Relaxed crystal structures

BaCuCl3 (P21/c), relaxed in r2SCAN+rVV10:
{"group": "P2_1/c", "cell": {"a": 6.359, "b": 8.508, "c": 11.396, "beta": 124.07}, "sites": [["Ba", "4e", 0.1753, 0.1137, 0.2482], ["Cu", "4e", 0.145, 0.6209, 0.0629], ["Cl", "4e", 0.0947, 0.1769, 0.9508], ["Cl", "4e", 0.3167, 0.6803, 0.9414], ["Cl", "4e", 0.3442, 0.0328, 0.7488]]}

CsAgCl4 (C2/c), relaxed in rev-vdW-DF2:
{"group": "C2/c", "cell": {"a": 14.06, "b": 6.314, "c": 8.369, "beta": 104.76}, "sites": [["Cs", "4e", 0, 0.1547, 0.25], ["Ag", "4c", 0.25, 0.25, 0], ["Cl", "8f", 0.0861, 0.353, 0.9215], ["Cl", "8f", 0.2047, 0.0526, 0.6241]]}

BaCuCl3 (Cmcm), relaxed in r2SCAN+rVV10:
{"group": "Cmcm", "cell": {"a": 4.194, "b": 12.903, "c": 9.291}, "sites": [["Ba", "4c", 0, 0.2441, 0.25], ["Cu", "4c", 0, 0.9783, 0.25], ["Cl", "4c", 0, 0.5584, 0.25], ["Cl", "8f", 0, 0.1425, 0.561]]}
